Relaxed surfaces of CsSbO3 (R-3)

Miller indices refer to the conventional cell with roughly a = 5.5 Å, c = 20.4 Å. A slab's termination, or an adsorbate's site, needn't be the most stable one. Unless it was free, the lattice is the bulk crystal's, which may come from another functional.

A (0001) slab (4 Cs, 12 O and 4 Sb atoms), relaxed in r2SCAN+rVV10:
20
Lattice="5.4611 0 0 -2.7306 4.7295 0 0 0 29.1363" pbc="T T F"
Cs 0 0 8.147
O 2.203 0.003 9.835
O 4.357 1.907 9.835
O 1.631 2.82 9.835
Sb 2.731 1.576 10.982
Sb 0 3.153 10.969
O 1.116 1.941 12.124
O -1.607 2.793 12.124
O 0.492 4.725 12.124
Cs 0 0 13.768
Cs 0 3.153 15.368
O 1.607 0.36 17.012
O 4.346 1.212 17.012
O 2.239 3.158 17.012
Sb 0 0 18.167
Sb 2.731 1.576 18.154
O 3.83 0.333 19.301
O 1.104 1.246 19.301
O 3.258 3.15 19.301
Cs 0 3.153 20.989
